Relaxed crystal structures

Fe6Zn2C (P4/mmm), relaxed in r2SCAN:
{"group": "P4/mmm", "cell": {"a": 3.878, "c": 6.859}, "sites": [["Fe", "2e", 0, 0.5, 0.5], ["Fe", "2f", 0, 0.5, 0], ["Fe", "2g", 0, 0, 0.2787], ["Zn", "2h", 0.5, 0.5, 0.2532], ["C", "1a", 0, 0, 0]]}
